Relaxed surfaces of CaCuAl (Pbcm)

Miller indices refer to the conventional cell with roughly a = 5.7 Å, b = 7.8 Å, c = 5.5 Å. A slab's termination, or an adsorbate's site, needn't be the most stable one. Unless it was free, the lattice is the bulk crystal's, which may come from another functional.

A (100) slab with Ca4 beyond the crystal's formula (Al8Ca12Cu8), relaxed in r2SCAN:
28
Lattice="5.3715 0 0 0 7.8442 0 0 0 27.8899" pbc="T T F"
Ca 4.029 0.731 7.533
Ca 1.343 3.191 7.533
Ca 4.029 4.737 9.159
Ca 1.343 7.029 9.159
Al 0 1.961 10.351
Al 2.686 1.961 10.351
Cu 1.343 4.199 10.413
Cu 4.029 7.567 10.413
Cu 1.343 0.259 11.768
Cu 4.029 3.663 11.768
Al 0 5.883 11.874
Al 2.686 5.883 11.874
Ca 4.029 0.803 13.134
Ca 1.343 3.119 13.134
Ca 4.029 4.725 14.756
Ca 1.343 7.042 14.756
Al 0 1.961 16.016
Al 2.686 1.961 16.016
Cu 1.343 4.181 16.122
Cu 4.029 7.585 16.122
Cu 1.343 0.277 17.477
Cu 4.029 3.645 17.477
Al 0 5.883 17.539
Al 2.686 5.883 17.539
Ca 4.029 0.815 18.731
Ca 1.343 3.107 18.731
Ca 4.029 4.653 20.357
Ca 1.343 7.113 20.357

A (100) slab with Al2Ca6 beyond the crystal's formula (Al18Ca22Cu16), relaxed in r2SCAN:
56
Lattice="7.8442 0 0 0 10.743 0 0 0 27.8899" pbc="T T F"
Ca 0.804 6.717 7.532
Ca 2.892 3.745 7.568
Ca 2.891 9.691 7.561
Al 1.026 1.347 8.372
Ca 4.687 6.715 8.982
Ca 7.09 3.913 9.057
Ca 7.09 9.522 9.054
Ca 4.716 1.347 9.235
Al 1.949 5.374 10.317
Cu 7.557 6.715 10.338
Al 1.952 8.057 10.309
Cu 4.195 4.052 10.374
Cu 4.199 9.381 10.353
Cu 7.553 1.346 10.528
Al 1.979 2.704 10.488
Al 1.984 10.732 10.481
Cu 3.676 6.705 11.682
Cu 0.23 4.039 11.773
Al 5.888 5.379 11.781
Al 5.885 8.05 11.77
Cu 0.232 9.393 11.759
Cu 3.674 1.357 11.853
Al 5.873 2.704 11.889
Al 5.867 10.733 11.875
Ca 3.133 4.053 13.145
Ca 0.795 6.705 13.103
Ca 3.134 9.377 13.114
Ca 0.8 1.357 13.196
Ca 4.711 6.69 14.745
Ca 7.044 9.386 14.694
Ca 4.71 1.366 14.776
Ca 7.049 4.038 14.787
Al 1.977 0.01 16.014
Al 1.971 8.039 16
Cu 4.17 9.386 16.037
Cu 7.612 1.35 16.131
Al 1.959 2.693 16.12
Al 1.956 5.364 16.109
Cu 7.614 6.704 16.117
Cu 4.168 4.038 16.208
Al 5.86 0.011 17.409
Al 5.865 8.039 17.402
Cu 0.292 9.397 17.361
Cu 3.645 1.362 17.537
Cu 3.649 6.691 17.516
Al 5.892 2.686 17.58
Cu 0.287 4.028 17.552
Al 5.895 5.369 17.573
Ca 3.129 9.396 18.655
Ca 0.754 1.221 18.836
Ca 0.754 6.83 18.833
Ca 3.158 4.028 18.908
Al 6.818 9.396 19.518
Ca 4.953 1.052 20.329
Ca 4.952 6.998 20.322
Ca 7.041 4.026 20.358

A (100) slab with Al4Ca4 beyond the crystal's formula (Al20Ca20Cu16), relaxed in r2SCAN:
56
Lattice="5.3715 0 0 0 15.6884 0 0 0 27.8899" pbc="T T F"
Ca 4.029 1.246 7.586
Ca 1.343 10.526 7.595
Al 1.343 2.867 8.288
Al 4.029 8.903 8.299
Ca 4.029 4.623 9.006
Ca 1.343 7.145 9.024
Ca 4.029 12.505 9.036
Ca 1.343 14.949 9.024
Cu 1.343 12.031 10.347
Cu 4.029 15.422 10.336
Al 2.691 1.955 10.44
Al 5.366 1.955 10.44
Cu 1.343 4.234 10.41
Cu 4.029 7.54 10.422
Al 0.005 9.814 10.455
Al 2.681 9.814 10.455
Cu 1.343 0.226 11.751
Cu 4.029 3.696 11.774
Al 2.687 5.881 11.774
Al 5.37 5.881 11.774
Cu 1.343 8.067 11.789
Cu 4.029 11.548 11.763
Al 0.001 13.73 11.764
Al 2.685 13.73 11.764
Ca 4.029 0.79 13.121
Ca 1.343 3.14 13.149
Ca 1.343 10.983 13.132
Ca 4.029 8.623 13.162
Ca 4.029 4.704 14.741
Ca 1.343 14.91 14.728
Ca 1.343 7.055 14.769
Ca 4.029 12.549 14.758
Al 0.001 1.964 16.116
Al 2.684 1.964 16.116
Cu 1.343 4.149 16.116
Cu 4.029 7.618 16.139
Al 2.687 9.803 16.126
Al 5.37 9.803 16.126
Cu 1.343 11.985 16.127
Cu 4.029 15.466 16.101
Al 2.69 13.718 17.435
Al 5.367 13.718 17.435
Cu 1.343 0.304 17.468
Cu 4.029 3.61 17.48
Al 0.005 5.889 17.45
Al 2.68 5.889 17.45
Cu 4.029 11.502 17.543
Cu 1.343 8.111 17.554
Ca 4.029 0.699 18.866
Ca 1.343 3.221 18.884
Ca 4.029 8.584 18.866
Ca 1.343 11.027 18.853
Al 4.029 4.978 19.602
Al 1.343 14.63 19.591
Ca 1.343 6.598 20.304
Ca 4.029 13.007 20.295

A (100) slab with Ca6Cu2 beyond the crystal's formula (Al16Ca22Cu18), relaxed in r2SCAN:
56
Lattice="7.8442 0 0 0 10.743 0 0 0 27.8899" pbc="T T F"
Ca 0.804 6.723 7.535
Ca 2.782 3.63 7.589
Ca 2.785 9.823 7.572
Cu 1.219 1.357 8.64
Ca 4.666 6.718 8.926
Ca 7.088 3.853 9.032
Ca 7.092 9.603 9.005
Ca 4.676 1.357 9.271
Al 1.932 5.372 10.318
Cu 7.549 6.725 10.318
Al 1.942 8.067 10.304
Cu 4.186 9.372 10.329
Cu 4.182 4.073 10.373
Al 1.977 10.741 10.537
Cu 7.531 1.352 10.555
Al 1.97 2.707 10.555
Cu 3.67 6.703 11.653
Al 5.877 8.054 11.723
Cu 0.227 9.407 11.74
Cu 0.222 4.028 11.776
Al 5.883 5.387 11.758
Cu 3.662 1.364 11.896
Al 5.859 2.716 11.908
Al 5.853 10.729 11.87
Ca 0.788 6.708 13.086
Ca 3.144 9.36 13.116
Ca 0.794 1.356 13.231
Ca 3.126 4.072 13.168
Ca 4.718 6.671 14.722
Ca 7.05 9.387 14.659
Ca 4.701 1.383 14.774
Ca 7.056 4.035 14.804
Al 1.991 0.014 16.02
Al 1.986 8.027 15.982
Cu 4.182 9.379 15.994
Cu 7.617 1.336 16.15
Al 1.961 5.356 16.132
Cu 7.622 6.715 16.114
Al 1.967 2.689 16.167
Cu 4.174 4.04 16.237
Al 5.874 8.036 17.335
Cu 0.313 9.391 17.335
Al 5.867 0.003 17.353
Cu 3.663 6.67 17.517
Cu 3.658 1.371 17.561
Al 5.902 2.676 17.586
Cu 0.295 4.018 17.571
Al 5.912 5.371 17.572
Ca 3.168 9.386 18.619
Ca 0.752 1.14 18.885
Ca 0.756 6.89 18.857
Ca 3.178 4.025 18.964
Cu 6.625 9.386 19.25
Ca 5.059 0.92 20.318
Ca 5.062 7.113 20.301
Ca 7.04 4.02 20.355

A (100) slab with Ca4 beyond the crystal's formula (Al16Ca20Cu16), relaxed in r2SCAN:
52
Lattice="5.3715 0 0 0 15.6884 0 0 0 27.8899" pbc="T T F"
Ca 4.029 8.64 7.493
Ca 1.343 11.068 7.524
Ca 4.029 4.511 8.999
Ca 1.343 7.011 9.057
Ca 1.343 15.072 9.086
Ca 4.029 12.628 9.159
Cu 4.029 7.551 10.306
Al 0 9.824 10.303
Al 2.686 9.824 10.303
Cu 1.343 4.111 10.42
Cu 1.343 12.086 10.379
Cu 4.029 15.474 10.506
Al 2.688 1.949 10.575
Al 5.369 1.949 10.575
Al 2.687 5.853 11.715
Al 5.37 5.853 11.715
Cu 1.343 8.086 11.673
Cu 4.029 3.686 11.789
Cu 4.029 11.523 11.755
Al 0.002 13.752 11.849
Al 2.683 13.752 11.849
Cu 1.343 0.24 11.867
Ca 4.029 8.643 13.047
Ca 1.343 10.974 13.106
Ca 1.343 3.121 13.238
Ca 4.029 0.783 13.294
Ca 1.343 7.061 14.596
Ca 4.029 4.723 14.652
Ca 4.029 12.559 14.784
Ca 1.343 14.889 14.843
Cu 4.029 7.605 16.023
Al 2.688 9.781 16.041
Al 5.369 9.781 16.041
Cu 1.343 4.158 16.101
Cu 1.343 12.01 16.134
Al 0.002 1.991 16.175
Al 2.684 1.991 16.175
Cu 4.029 15.446 16.217
Al 0.002 5.896 17.315
Al 2.683 5.896 17.315
Cu 1.343 8.059 17.384
Cu 4.029 3.734 17.47
Cu 4.029 11.446 17.511
Cu 1.343 0.293 17.584
Al 0 13.709 17.587
Al 2.685 13.709 17.587
Ca 1.343 10.905 18.731
Ca 4.029 0.834 18.833
Ca 4.029 8.461 18.804
Ca 1.343 3.333 18.891
Ca 4.029 12.465 20.366
Ca 1.343 14.892 20.397

A (100) slab with Ca2Cu2 beyond the crystal's formula (Al8Ca10Cu10), relaxed in r2SCAN:
28
Lattice="5.3715 0 0 0 7.8442 0 0 0 27.8899" pbc="T T F"
Ca 1.343 2.627 7.635
Cu 4.029 1.304 8.547
Ca 4.029 4.627 9.043
Ca 1.343 7.134 8.985
Cu 1.343 4.197 10.318
Cu 4.029 7.549 10.429
Al 0.01 1.972 10.489
Al 2.676 1.972 10.489
Cu 1.343 0.226 11.763
Cu 4.029 3.686 11.781
Al 0.004 5.874 11.772
Al 2.681 5.874 11.772
Ca 4.029 0.792 13.179
Ca 1.343 3.155 13.154
Ca 4.029 4.689 14.736
Ca 1.343 7.052 14.711
Al 2.69 1.97 16.118
Al 5.367 1.97 16.118
Cu 1.343 4.158 16.109
Cu 4.029 7.618 16.127
Al 2.696 5.872 17.401
Al 5.361 5.872 17.401
Cu 1.343 0.296 17.46
Cu 4.029 3.647 17.572
Ca 1.343 3.217 18.847
Ca 4.029 0.71 18.905
Cu 1.343 6.54 19.343
Ca 4.029 5.217 20.255
